Relaxed point defects in Al2MgTe4 (Aem2)

Each is one defect in a periodic cell, named by the atoms that it adds and removes. Nearby atoms may have rearranged, and its site needn't be the most stable one. Unless it was free, the lattice is the bulk crystal's, which may come from another functional.

One Te vacancy (Al16Mg8Te31, charge +2), relaxed in r2SCAN+rVV10:
55
Lattice="8.7584 -8.6327 0 -8.7584 -8.6327 0 0 -8.6327 -11.9142" pbc="T T T"
Al 0.094 -21.604 -11.864
Al 0.005 -17.339 -11.855
Al -8.662 -17.245 -11.864
Al 0.007 -12.877 -11.854
Mg -4.283 -20.972 -11.429
Mg 4.476 -17.885 -11.418
Te 2.171 -21.636 -10.309
Te -2.101 -17.364 -10.332
Te -6.585 -17.211 -10.305
Te 2.078 -17.137 -10.275
Te 2.08 -13.077 -10.276
Te -2.1 -12.853 -10.332
Te -1.914 -21.506 -10.211
Te 6.849 -17.345 -10.211
Al -2.123 -15.108 -8.955
Al 2.091 -19.408 -8.899
Al 6.664 -15.11 -8.854
Al 2.095 -10.808 -8.898
Te -4.423 -15.108 -7.778
Te 4.347 -15.108 -7.744
Te -4.367 -10.762 -7.724
Te 4.395 -10.818 -7.722
Te -0.162 -19.379 -7.465
Te 0.112 -15.109 -7.473
Te -0.163 -10.841 -7.468
Te 0.16 -6.477 -7.432
Mg -4.324 -17.245 -6.086
Mg -4.324 -12.969 -6.089
Mg 4.381 -17.238 -6.019
Mg 4.376 -12.977 -6.018
Al -0.015 -17.234 -5.855
Al -0.016 -12.984 -5.854
Al 8.728 -12.897 -5.906
Al -0.027 -8.69 -5.907
Te 2.111 -17.356 -4.356
Te 2.108 -12.863 -4.352
Te -6.638 -12.812 -4.358
Te 2.121 -8.769 -4.357
Te -2.135 -17.136 -4.318
Te -2.138 -13.08 -4.32
Te 6.658 -13.021 -4.334
Te -2.096 -8.562 -4.333
Al 1.472 -6.474 -3.454
Al 2.136 -15.11 -2.991
Al -2.124 -10.825 -2.972
Al 6.636 -10.758 -2.971
Te -4.432 -10.875 -1.767
Te 4.33 -10.706 -1.764
Te -4.323 -6.476 -1.82
Te -0.11 -15.108 -1.532
Te 0.139 -10.819 -1.546
Te -0.177 -6.474 -1.464
Te 0.14 -2.133 -1.544
Mg 4.4 -12.968 -0.129
Mg -4.36 -8.616 -0.127

One Te vacancy (Al16Mg8Te31, charge -2), loosely relaxed in r2SCAN+rVV10:
55
Lattice="8.7584 -8.6327 0 -8.7584 -8.6327 0 0 -8.6327 -11.9142" pbc="T T T"
Mg -4.343 -17.248 -11.902
Mg -4.342 -12.956 -11.9
Al 0.026 -17.259 -11.824
Al 0.026 -12.957 -11.822
Te -1.854 -21.573 -10.609
Te 6.904 -17.27 -10.619
Te 2.128 -21.592 -10.316
Te -2.059 -17.359 -10.257
Te -6.632 -17.251 -10.32
Te 2.15 -17.159 -10.304
Te 2.149 -13.052 -10.302
Te -2.057 -12.858 -10.253
Al 6.739 -15.108 -9.133
Al 2.128 -19.402 -8.914
Al -2.099 -15.11 -8.892
Al 2.128 -10.808 -8.913
Te 4.496 -15.111 -7.789
Te -4.385 -15.112 -7.687
Te 4.371 -10.891 -7.614
Te -4.376 -10.701 -7.635
Te -0.139 -19.408 -7.468
Te -0.137 -10.804 -7.463
Te 0.152 -6.476 -7.524
Te 0.102 -15.11 -7.405
Mg -4.346 -17.289 -6
Mg -4.361 -12.927 -6.01
Mg 4.217 -17.165 -5.927
Mg 4.198 -13.068 -5.916
Al -0.034 -8.617 -5.914
Al -0.04 -4.333 -5.92
Al 0.047 -17.288 -5.789
Al 0.026 -12.934 -5.792
Te 6.608 -13.073 -4.38
Te -6.678 -12.878 -4.391
Te 2.089 -8.702 -4.389
Te -2.144 -8.508 -4.373
Te -2.097 -17.2 -4.281
Te -2.116 -13.015 -4.284
Te 2.018 -17.189 -4.185
Te 1.99 -13.042 -4.175
Al 6.645 -10.851 -2.96
Al -2.116 -10.734 -2.958
Al 2.075 -6.473 -2.995
Al 1.396 -15.099 -1.939
Te -4.389 -10.751 -1.735
Te 4.368 -10.827 -1.74
Te 4.325 -6.471 -1.745
Te 0.148 -10.67 -1.57
Te -4.697 -6.468 -1.626
Te 0.148 -2.282 -1.569
Te -0.159 -6.474 -1.499
Al 0.314 -17.068 -0.406
Al 0.314 -13.144 -0.396
Mg -4.304 -12.927 -0.058
Mg 4.452 -8.65 -0.064

One Te vacancy (Al16Mg8Te31, charge +1, atomic moments summing to 0.3 μB), relaxed in r2SCAN+rVV10:
55
Lattice="8.7584 -8.6327 0 -8.7584 -8.6327 0 0 -8.6327 -11.9142" pbc="T T T"
Al 0.1 -21.593 -11.866
Al -8.657 -17.256 -11.866
Al -0.002 -17.282 -11.873
Al 0 -12.934 -11.87
Mg -4.283 -20.913 -11.354
Mg 4.475 -17.946 -11.346
Te 2.179 -21.627 -10.31
Te -2.098 -17.364 -10.321
Te -6.577 -17.221 -10.311
Te 2.073 -17.125 -10.279
Te 2.075 -13.091 -10.275
Te -2.096 -12.851 -10.319
Te -1.896 -21.514 -10.201
Te 6.864 -17.335 -10.202
Al 2.063 -19.389 -8.902
Al -2.131 -15.108 -8.948
Al 2.068 -10.826 -8.9
Al 6.701 -15.109 -8.83
Te -4.418 -15.109 -7.759
Te -4.374 -10.757 -7.757
Te 4.388 -10.825 -7.754
Te 4.383 -15.108 -7.715
Te 0.113 -15.107 -7.471
Te -0.165 -10.835 -7.452
Te -0.165 -19.379 -7.449
Te 0.201 -6.477 -7.441
Mg -4.36 -17.262 -6.074
Mg -4.36 -12.953 -6.076
Mg 4.403 -17.257 -6.009
Mg 4.403 -12.958 -6.006
Al -0.012 -17.237 -5.861
Al -0.013 -12.978 -5.862
Al -8.701 -12.914 -5.868
Al 0.057 -8.671 -5.865
Te 2.114 -17.36 -4.357
Te 2.112 -12.859 -4.356
Te -2.134 -17.136 -4.328
Te -2.135 -13.082 -4.328
Te 6.689 -13 -4.333
Te -6.585 -12.805 -4.333
Te 2.173 -8.776 -4.329
Te -2.073 -8.582 -4.333
Al 1.004 -6.474 -3.848
Al 2.125 -15.109 -3.005
Al -2.11 -10.834 -2.97
Al 6.65 -10.75 -2.966
Te -4.34 -6.476 -1.827
Te -4.407 -10.878 -1.74
Te 4.352 -10.707 -1.739
Te -0.111 -15.109 -1.524
Te 0.144 -10.804 -1.534
Te -0.214 -6.475 -1.461
Te 0.149 -2.147 -1.532
Mg 4.417 -12.978 -0.127
Mg -4.342 -8.606 -0.127

One Te vacancy (Al16Mg8Te31, charge -1, atomic moments summing to 0.4 μB), relaxed in r2SCAN+rVV10:
55
Lattice="8.7584 -8.6327 0 -8.7584 -8.6327 0 0 -8.6327 -11.9142" pbc="T T T"
Al 0.027 -17.279 -11.832
Al 0.024 -12.937 -11.833
Te -1.869 -21.599 -10.599
Te 6.889 -17.248 -10.598
Te 2.147 -21.641 -10.33
Te -2.052 -17.369 -10.256
Te -6.613 -17.207 -10.332
Te 2.142 -17.177 -10.307
Te 2.14 -13.04 -10.31
Te -2.053 -12.847 -10.255
Al 6.724 -15.107 -9.067
Al 2.114 -19.418 -8.925
Al -2.089 -15.108 -8.905
Al 2.112 -10.799 -8.929
Te 4.462 -15.108 -7.766
Te -4.374 -15.107 -7.701
Te 4.356 -10.882 -7.629
Te -4.403 -10.703 -7.623
Te -0.139 -19.409 -7.457
Te -0.139 -10.807 -7.458
Te 0.148 -6.475 -7.501
Te 0.12 -15.108 -7.413
Mg -4.369 -17.28 -6.014
Mg -4.37 -12.938 -6.008
Mg 4.233 -17.163 -5.903
Mg 4.232 -13.051 -5.906
Al -0.031 -8.625 -5.9
Al -0.034 -4.326 -5.9
Al 0.002 -17.267 -5.796
Al 0.004 -12.948 -5.795
Te 6.62 -13.058 -4.356
Te -6.675 -12.876 -4.375
Te 2.087 -8.709 -4.377
Te -2.136 -8.525 -4.356
Te -2.126 -17.177 -4.288
Te -2.123 -13.039 -4.285
Te 1.985 -17.184 -4.157
Te 1.987 -13.025 -4.157
Al -2.116 -10.761 -2.961
Al 6.639 -10.821 -2.963
Al 2.076 -6.477 -2.989
Al 1.543 -15.105 -2.199
Te -4.389 -10.758 -1.74
Te 4.366 -10.823 -1.74
Te -4.613 -6.472 -1.666
Te 4.333 -6.475 -1.748
Te 0.156 -10.731 -1.57
Te 0.153 -2.219 -1.57
Te -0.157 -6.476 -1.498
Al 0.276 -17.049 -0.315
Al 0.278 -13.165 -0.314
Mg -4.327 -12.933 -0.071
Mg 4.431 -8.649 -0.071
Mg -4.314 -8.622 -0.005
Mg -4.314 -4.325 -0.004

One Al vacancy (Al15Mg8Te32, charge -3), relaxed in r2SCAN+rVV10:
55
Lattice="8.7584 -8.6327 0 -8.7584 -8.6327 0 0 -8.6327 -11.9142" pbc="T T T"
Al -0.02 -21.637 -11.894
Mg 4.515 -17.285 -11.865
Mg -4.516 -17.243 -11.872
Al 0.02 -12.897 -11.892
Al -0.002 -17.265 -11.824
Te 6.778 -17.291 -10.402
Te -6.782 -17.24 -10.416
Te 2.086 -21.64 -10.299
Te -2.102 -21.465 -10.294
Te -2.116 -17.351 -10.309
Te 2.114 -17.182 -10.307
Te 2.104 -13.062 -10.291
Te -2.086 -12.884 -10.297
Al 6.534 -15.196 -9.045
Al 2.214 -10.696 -9.045
Al 2.143 -19.417 -8.924
Al -2.152 -15.113 -8.93
Te -4.419 -15.127 -7.689
Te 4.315 -15.095 -7.681
Te -4.35 -10.785 -7.676
Te 4.431 -10.806 -7.677
Te -0.066 -10.788 -7.517
Te 0.052 -6.469 -7.518
Te -0.09 -19.409 -7.434
Te 0.078 -15.112 -7.435
Mg -4.338 -17.291 -5.997
Mg 4.35 -17.241 -6
Mg -4.376 -12.96 -6.006
Mg 4.379 -12.951 -6.008
Al 0.02 -12.901 -5.884
Al 0.003 -8.63 -5.942
Al -0.02 -4.357 -5.886
Al 0.001 -17.261 -5.813
Te 6.64 -13.071 -4.357
Te -6.661 -12.878 -4.353
Te 2.123 -12.815 -4.356
Te 2.099 -8.695 -4.372
Te -2.09 -8.568 -4.371
Te -2.097 -17.258 -4.285
Te 2.108 -17.261 -4.294
Te -2.089 -13.031 -4.347
Al -2.129 -10.791 -2.952
Al 2.058 -15.002 -2.852
Al 2.124 -6.476 -2.947
Al 6.713 -10.888 -2.849
Te -4.395 -10.764 -1.734
Te 4.352 -10.783 -1.734
Te -4.345 -6.469 -1.728
Te 4.384 -6.493 -1.72
Te 0.11 -10.77 -1.494
Te -0.12 -6.497 -1.497
Te -0.074 -15.112 -1.427
Te 0.09 -2.16 -1.427
Mg -4.382 -12.94 -0.041
Mg 4.379 -12.941 -0.04

One Al vacancy (Al15Mg8Te32, charge -2, atomic moments summing to 0.6 μB), relaxed in r2SCAN+rVV10:
55
Lattice="8.7584 -8.6327 0 -8.7584 -8.6327 0 0 -8.6327 -11.9142" pbc="T T T"
Al -0.013 -21.613 -11.892
Mg -4.46 -17.237 -11.885
Al 0.025 -12.926 -11.866
Al -0.007 -17.262 -11.833
Te -6.814 -17.331 -10.501
Te 6.726 -17.311 -10.409
Te 2.088 -21.643 -10.299
Te -2.098 -21.457 -10.295
Te -2.108 -17.356 -10.295
Te 2.1 -17.172 -10.303
Te 2.121 -13.086 -10.282
Te -2.084 -12.881 -10.289
Al 6.568 -15.157 -9.035
Al 2.208 -10.745 -9.017
Al 2.146 -19.414 -8.929
Al -2.153 -15.114 -8.92
Te -4.439 -15.133 -7.706
Te 4.34 -15.097 -7.688
Te -4.33 -10.762 -7.701
Te 4.432 -10.792 -7.673
Te -0.066 -10.787 -7.508
Te 0.072 -6.481 -7.515
Te -0.086 -19.409 -7.443
Te 0.08 -15.116 -7.434
Mg -4.337 -17.279 -5.983
Mg 4.352 -17.238 -5.988
Mg -4.378 -12.95 -6.027
Mg 4.386 -12.947 -6
Al 0.016 -12.914 -5.881
Al 0.005 -8.633 -5.924
Al -0.012 -4.345 -5.889
Al 0.004 -17.264 -5.813
Te -2.101 -13.026 -4.356
Te 2.104 -8.69 -4.363
Te -2.092 -8.558 -4.365
Te 2.106 -17.284 -4.288
Te -2.089 -17.239 -4.279
Te 6.657 -13.055 -4.344
Te 2.114 -12.853 -4.347
Te -6.662 -12.847 -4.345
Al -2.132 -10.788 -2.959
Al 2.128 -6.462 -2.955
Al 2.053 -15.038 -2.836
Al 6.701 -10.861 -2.845
Te -4.396 -10.763 -1.733
Te 4.342 -10.793 -1.742
Te -4.345 -6.466 -1.728
Te 4.399 -6.476 -1.739
Te 0.114 -10.767 -1.506
Te -0.121 -6.487 -1.506
Te -0.104 -15.11 -1.406
Te 0.098 -2.145 -1.386
Mg -4.377 -12.938 -0.047
Mg 4.38 -12.942 -0.036
Mg 4.438 -8.642 -0.002

One interstitial Te atom (Al16Mg8Te33, charge -2), relaxed in r2SCAN+rVV10:
57
Lattice="8.7584 -8.6327 0 -8.7584 -8.6327 0 0 -8.6327 -11.9142" pbc="T T T"
Al 0.051 -17.239 -11.896
Al -0.01 -12.919 -11.881
Al 0.022 -8.405 -11.529
Te 2.178 -13.033 -10.46
Te 2.066 -21.569 -10.434
Te -2.172 -12.926 -10.423
Te -2.225 -21.332 -10.344
Te -2.054 -17.362 -10.346
Te 2.107 -17.082 -10.318
Te 6.524 -17.179 -10.156
Al 2.106 -19.365 -9.019
Al -2.088 -15.109 -8.961
Te 1.488 -8.691 -8.99
Al 6.45 -14.888 -8.857
Al 2.096 -11.158 -8.607
Te -4.363 -15.131 -7.77
Te -4.412 -10.774 -7.738
Te -0.139 -19.318 -7.55
Te 4.213 -15.031 -7.553
Te 0.142 -15.21 -7.47
Te 4.422 -11.031 -7.469
Te -0.091 -6.131 -7.422
Te -0.197 -11.343 -7.328
Al 0.241 -8.767 -6.506
Mg -4.343 -17.308 -6.079
Mg -4.374 -12.959 -6.093
Mg 4.368 -17.274 -5.973
Al 0.035 -21.323 -5.876
Al 0.027 -17.295 -5.852
Al -0.063 -13.287 -5.663
Mg 4.349 -13.074 -5.606
Te -1.863 -8.633 -4.742
Te 2.077 -8.74 -4.566
Te -2.102 -17.113 -4.363
Te -6.601 -12.827 -4.366
Te 2.089 -17.418 -4.297
Te -2.24 -13.148 -4.284
Te 6.826 -12.802 -4.247
Te 1.972 -13.109 -4.093
Al -2.001 -10.767 -3.222
Al 2.059 -6.522 -3.153
Al 6.65 -10.623 -2.829
Al 2.112 -15.351 -2.567
Te -3.95 -6.302 -2.387
Te -4.248 -10.697 -1.953
Te 4.276 -6.507 -1.83
Te 4.339 -10.749 -1.689
Te 0.142 -10.751 -1.576
Te -0.115 -6.464 -1.586
Te -0.556 -15.041 -1.519
Te 0.079 -1.99 -1.303
Mg -3.719 -8.403 -0.614
Mg 4.34 -13.171 -0.295
Mg -4.343 -12.87 -0.265
Te -6.282 -7.647 -0.104
Al -0.129 -12.941 -0.002
Mg 4.372 -8.572 -0.031

One interstitial Te atom (Al16Mg8Te33, charge -1, atomic moments summing to 0.5 μB), relaxed in r2SCAN+rVV10:
57
Lattice="8.7584 -8.6327 0 -8.7584 -8.6327 0 0 -8.6327 -11.9142" pbc="T T T"
Al -0.101 -21.592 -11.855
Al 0.059 -17.255 -11.853
Al -0.018 -12.919 -11.836
Al -8.701 -17.099 -11.701
Te 2.075 -21.577 -10.368
Te -2.075 -17.375 -10.352
Te -2.182 -12.904 -10.379
Te 6.566 -17.282 -10.276
Te 2.127 -17.096 -10.302
Te 2.115 -13.141 -10.343
Te -2.161 -21.425 -10.239
Te 1.691 -8.731 -9.56
Al 2.119 -19.359 -8.979
Al -2.136 -15.121 -8.969
Al 6.52 -15.065 -8.892
Al 2.124 -11.09 -8.715
Te -4.419 -15.162 -7.774
Te -4.382 -10.78 -7.72
Te 4.293 -15.094 -7.573
Te -0.126 -19.35 -7.523
Te 0.095 -15.136 -7.481
Te 4.411 -10.965 -7.532
Te -0.189 -10.977 -7.389
Te 0.028 -6.394 -7.447
Mg -4.414 -12.982 -6.107
Mg -4.37 -17.301 -6.046
Mg 4.325 -17.303 -5.957
Al 0.043 -8.687 -5.997
Al 0.042 -21.47 -5.928
Al -0.001 -17.261 -5.864
Al -0.086 -13.073 -5.791
Mg 4.337 -13.045 -5.733
Te -2.225 -13.154 -4.355
Te -6.625 -12.828 -4.375
Te -2.045 -8.655 -4.439
Te 2.106 -8.725 -4.4
Te 2.054 -17.367 -4.293
Te -2.116 -17.152 -4.347
Te 6.789 -12.901 -4.326
Te 1.966 -12.968 -4.224
Al -2.078 -10.891 -3.06
Al 2.09 -6.461 -3.047
Al 6.668 -10.707 -2.879
Al 2.024 -15.2 -2.728
Te -4.009 -6.193 -2.398
Te -4.328 -10.758 -1.829
Te 4.319 -6.432 -1.767
Te 4.361 -10.761 -1.718
Te -0.524 -15.007 -1.549
Te 0.124 -10.791 -1.522
Te -0.115 -6.462 -1.533
Te 0.134 -2.063 -1.386
Mg -3.608 -8.384 -0.714
Mg 4.324 -13.113 -0.229
Te -6.121 -7.493 -0.226
Mg -4.363 -12.884 -0.075
Mg 4.369 -8.579 -0.065

One interstitial Mg atom (Al16Mg9Te32, charge +2), relaxed in r2SCAN+rVV10:
57
Lattice="8.7584 -8.6327 0 -8.7584 -8.6327 0 0 -8.6327 -11.9142" pbc="T T T"
Al -0.01 -17.266 -11.872
Al -0.014 -12.955 -11.873
Te 2.122 -21.476 -10.494
Te -6.637 -17.378 -10.5
Te -2.134 -21.471 -10.331
Te -2.116 -17.377 -10.323
Te 6.629 -17.381 -10.333
Te 2.089 -17.143 -10.335
Te 2.083 -13.074 -10.334
Te -2.116 -12.839 -10.32
Al -2.061 -15.109 -9.029
Al 6.483 -15.11 -9.044
Al 2.111 -19.322 -8.888
Mg -6.535 -15.113 -8.932
Al 2.106 -10.895 -8.888
Te 4.268 -15.111 -7.752
Te -4.347 -10.793 -7.751
Te 4.408 -10.791 -7.753
Te -0.163 -19.41 -7.514
Te -4.215 -15.109 -7.502
Te 0.126 -15.108 -7.511
Te -0.171 -10.806 -7.517
Te -0.106 -6.477 -7.396
Mg 4.354 -17.257 -6.045
Mg 4.357 -12.96 -6.05
Al -0.017 -17.252 -5.908
Al -0.017 -12.962 -5.91
Al 8.727 -12.857 -5.851
Mg -4.389 -12.815 -5.922
Mg 4.37 -8.771 -5.92
Al -0.034 -8.729 -5.851
Te 2.084 -17.37 -4.378
Te -2.096 -13.056 -4.35
Te 6.623 -13.041 -4.362
Te 2.087 -12.846 -4.383
Te -2.136 -8.548 -4.361
Te -2.095 -17.162 -4.346
Te -6.688 -12.861 -4.347
Te 2.068 -8.726 -4.349
Al 2.115 -15.107 -3.044
Al -2.156 -10.803 -3.008
Al 6.602 -10.786 -3.009
Al 2.101 -6.477 -2.972
Te -4.45 -10.818 -1.829
Te 4.309 -10.767 -1.83
Te -4.367 -6.472 -1.822
Te 4.392 -6.476 -1.791
Te -0.147 -15.105 -1.582
Te 0.092 -10.786 -1.56
Te 0.093 -2.17 -1.562
Te -0.161 -6.478 -1.548
Mg 4.493 -12.93 -0.199
Mg -4.263 -8.651 -0.203
Mg -4.416 -12.949 -0.106
Mg 4.347 -8.636 -0.108
Al -0.104 -12.952 -0.023
Al 8.655 -8.632 -0.031

One interstitial Al atom (Al17Mg8Te32, charge +3), relaxed in r2SCAN+rVV10:
57
Lattice="8.7584 -8.6327 0 -8.7584 -8.6327 0 0 -8.6327 -11.9142" pbc="T T T"
Al -0.01 -17.275 -11.855
Al -0.01 -12.944 -11.85
Te 2.119 -21.571 -10.454
Te -6.638 -17.28 -10.456
Te -2.132 -21.459 -10.325
Te -2.135 -17.395 -10.321
Te 6.631 -17.391 -10.33
Te 2.1 -17.203 -10.326
Te 2.102 -13.016 -10.324
Te -2.135 -12.825 -10.317
Al -2.118 -15.111 -9.075
Al 6.48 -15.111 -9.082
Al -6.587 -15.11 -8.952
Al 2.126 -19.346 -8.84
Al 2.126 -10.871 -8.841
Te 4.305 -15.108 -7.734
Te -4.323 -10.806 -7.742
Te 4.438 -10.773 -7.746
Te -4.369 -15.111 -7.562
Te -0.17 -19.424 -7.525
Te 0.048 -15.112 -7.537
Te -0.171 -10.795 -7.528
Te -0.031 -6.478 -7.436
Mg 4.373 -17.264 -6.035
Mg 4.374 -12.949 -6.04
Al -0.027 -17.255 -5.927
Al -0.026 -12.965 -5.931
Mg -4.415 -12.799 -5.893
Mg 4.345 -8.787 -5.889
Al 0.002 -21.461 -5.835
Al 0.004 -8.758 -5.836
Te 2.076 -17.37 -4.404
Te -2.1 -17.157 -4.359
Te -2.102 -13.061 -4.366
Te 6.65 -13.051 -4.363
Te 2.077 -12.847 -4.409
Te -2.105 -8.536 -4.362
Te -6.685 -12.854 -4.305
Te 2.074 -8.734 -4.305
Al 2.103 -15.107 -3.076
Al -2.138 -10.804 -3.01
Al 6.618 -10.784 -3.008
Al 2.103 -6.477 -2.936
Te -4.37 -6.471 -1.872
Te -4.442 -10.805 -1.838
Te 4.313 -10.782 -1.836
Te 4.404 -6.477 -1.775
Te -0.166 -15.106 -1.616
Te 0.116 -10.803 -1.539
Te -0.159 -6.475 -1.514
Te 0.114 -2.154 -1.539
Mg 4.52 -12.959 -0.231
Mg -4.236 -8.623 -0.24
Mg -4.41 -12.935 -0.114
Mg 4.348 -8.65 -0.114
Al -0.133 -12.982 -0.037
Al 8.628 -8.6 -0.043

Te in place of one Mg atom (Al16Mg7Te33, charge +2), loosely relaxed in r2SCAN+rVV10:
56
Lattice="8.7584 -8.6327 0 -8.7584 -8.6327 0 0 -8.6327 -11.9142" pbc="T T T"
Mg 4.387 -21.524 -11.892
Al 0.091 -17.255 -11.876
Al 8.659 -17.277 -11.867
Mg 4.385 -13.014 -11.88
Al 0.001 -21.584 -11.835
Al 0.004 -12.951 -11.832
Te 2.097 -21.677 -10.293
Te -2.085 -21.479 -10.283
Te 6.613 -17.367 -10.286
Te 2.124 -17.167 -10.276
Te 2.098 -13.018 -10.283
Te -2.087 -12.881 -10.282
Te -1.917 -17.429 -10.164
Te -6.866 -17.114 -10.133
Al 2.146 -19.426 -8.914
Al -2.122 -15.082 -8.86
Al 6.606 -15.108 -8.924
Al 2.112 -10.825 -8.849
Te -4.427 -15.131 -7.726
Te 4.324 -15.091 -7.725
Te -4.332 -10.8 -7.714
Te 4.417 -10.767 -7.715
Te -0.116 -19.415 -7.46
Te -0.154 -10.799 -7.454
Te 0.109 -6.477 -7.473
Te 0.137 -15.119 -7.441
Mg 4.382 -17.258 -6.054
Mg -4.375 -17.261 -5.989
Mg -4.397 -12.962 -6.041
Mg 4.375 -12.936 -6.036
Al -0.007 -17.276 -5.853
Al -0.007 -12.951 -5.861
Al 0.02 -8.631 -5.876
Al -0.015 -4.327 -5.87
Te -2.102 -8.513 -4.362
Te 2.127 -17.374 -4.345
Te -2.102 -17.17 -4.317
Te -2.131 -13.042 -4.331
Te 6.628 -13.045 -4.331
Te -6.656 -12.875 -4.342
Te 2.108 -12.832 -4.326
Te 2.109 -8.743 -4.326
Al -2.048 -10.764 -3.051
Al 2.066 -15.115 -3.045
Al 6.617 -10.789 -2.965
Al 2.128 -6.49 -2.976
Te -4.433 -10.877 -1.853
Te -4.285 -6.396 -1.866
Te 4.33 -10.819 -1.759
Te 4.407 -6.448 -1.754
Te -0.113 -15.106 -1.521
Te 0.122 -10.794 -1.519
Te -0.126 -6.471 -1.518
Te 0.12 -2.165 -1.514
Mg 4.366 -8.636 -0.076
Te -4.392 -8.635 -0.032

Te in place of one Mg atom (Al16Mg7Te33, charge +1, atomic moments summing to 0.6 μB), relaxed in r2SCAN+rVV10:
56
Lattice="8.7584 -8.6327 0 -8.7584 -8.6327 0 0 -8.6327 -11.9142" pbc="T T T"
Mg -4.341 -12.916 -11.898
Al 0.027 -21.581 -11.822
Al 0.007 -17.253 -11.796
Al 0.018 -12.949 -11.815
Al -0.054 -8.639 -11.761
Te 2.128 -21.679 -10.28
Te -2.076 -21.478 -10.286
Te -2.1 -17.41 -10.268
Te 6.572 -17.354 -10.291
Te 2.108 -17.171 -10.263
Te 2.134 -12.999 -10.293
Te -2.074 -12.891 -10.264
Te -6.876 -17.082 -9.993
Al 2.151 -19.425 -8.903
Al -2.123 -15.149 -8.905
Al 6.595 -15.107 -8.924
Al 2.126 -10.813 -8.836
Te -4.398 -15.117 -7.686
Te 4.333 -15.089 -7.686
Te -4.335 -10.8 -7.684
Te 4.429 -10.78 -7.686
Te -0.117 -19.412 -7.465
Te 0.138 -15.139 -7.468
Te -0.153 -10.811 -7.468
Te 0.09 -6.461 -7.47
Mg -4.349 -17.261 -5.98
Mg 4.401 -17.261 -6.021
Mg -4.391 -12.956 -5.997
Mg 4.38 -12.932 -5.998
Al 0.014 -17.274 -5.858
Al -0.007 -12.974 -5.902
Al 0.031 -8.637 -5.896
Al -0.034 -4.322 -5.88
Te 2.086 -12.804 -4.356
Te -2.065 -8.529 -4.353
Te 2.136 -17.344 -4.332
Te -2.075 -17.167 -4.305
Te -2.091 -13.061 -4.34
Te 6.64 -13.035 -4.306
Te -6.686 -12.874 -4.35
Te 2.118 -8.727 -4.341
Al -1.967 -10.793 -3.05
Al 2.11 -15.063 -3.046
Al 2.113 -6.481 -2.971
Al 6.648 -10.777 -2.938
Te -4.344 -11.002 -1.983
Te -4.241 -6.339 -1.937
Te 4.394 -6.471 -1.754
Te 4.352 -10.819 -1.749
Te -0.052 -15.121 -1.476
Te 0.172 -10.778 -1.482
Te -0.119 -6.473 -1.487
Te 0.143 -2.141 -1.468
Te -4.868 -8.658 -0.386
Mg 4.329 -8.638 -0.073
Mg 4.414 -4.36 -0.003

Mg in place of one Te atom (Al16Mg9Te31, charge +2), relaxed in r2SCAN+rVV10:
56
Lattice="8.7584 -8.6327 0 -8.7584 -8.6327 0 0 -8.6327 -11.9142" pbc="T T T"
Al -0.005 -17.226 -11.882
Al -0.004 -12.991 -11.878
Al -0.045 -21.53 -11.796
Mg 4.311 -17.408 -11.798
Mg 4.299 -12.85 -11.839
Al -0.036 -8.685 -11.793
Te 2.044 -21.647 -10.264
Te -2.162 -21.531 -10.296
Te -2.103 -17.355 -10.349
Te 6.616 -17.318 -10.278
Te -6.708 -17.203 -10.255
Te 2.037 -17.129 -10.261
Te 2.042 -13.089 -10.264
Te -2.103 -12.864 -10.348
Al -2.166 -15.11 -8.978
Al 2.085 -19.393 -8.891
Al 2.094 -10.827 -8.889
Al 6.592 -15.103 -8.829
Te -4.446 -15.107 -7.776
Te 4.407 -10.835 -7.75
Te -4.359 -10.747 -7.756
Te 4.298 -15.107 -7.662
Te 0.074 -15.111 -7.473
Te -0.154 -19.435 -7.4
Te -0.145 -10.78 -7.397
Te 0.104 -6.473 -7.408
Mg -4.516 -12.924 -6.142
Mg 4.242 -8.656 -6.14
Mg 4.368 -17.276 -5.983
Mg 4.367 -12.94 -5.98
Al 0.001 -17.238 -5.881
Al 0.006 -12.981 -5.883
Al 0.021 -8.605 -5.774
Al 0.017 -4.343 -5.773
Te -2.221 -17.267 -4.414
Te -2.219 -12.947 -4.42
Te 2.058 -17.365 -4.312
Te 6.631 -13.074 -4.277
Te -6.581 -12.875 -4.283
Te 2.058 -12.85 -4.307
Te 2.18 -8.699 -4.28
Te -2.124 -8.512 -4.28
Al 2.086 -15.109 -2.996
Al 6.589 -10.846 -2.913
Al -2.172 -10.739 -2.915
Al 2.64 -6.468 -2.841
Mg -3.014 -15.105 -2.691
Te -4.479 -10.853 -1.754
Te 4.28 -10.73 -1.755
Te -4.455 -6.476 -1.689
Te 0.205 -6.475 -1.582
Te -0.199 -15.109 -1.466
Te 0.089 -10.797 -1.518
Te 0.09 -2.155 -1.513
Mg 4.316 -12.92 -0.023
Mg -4.442 -8.666 -0.021
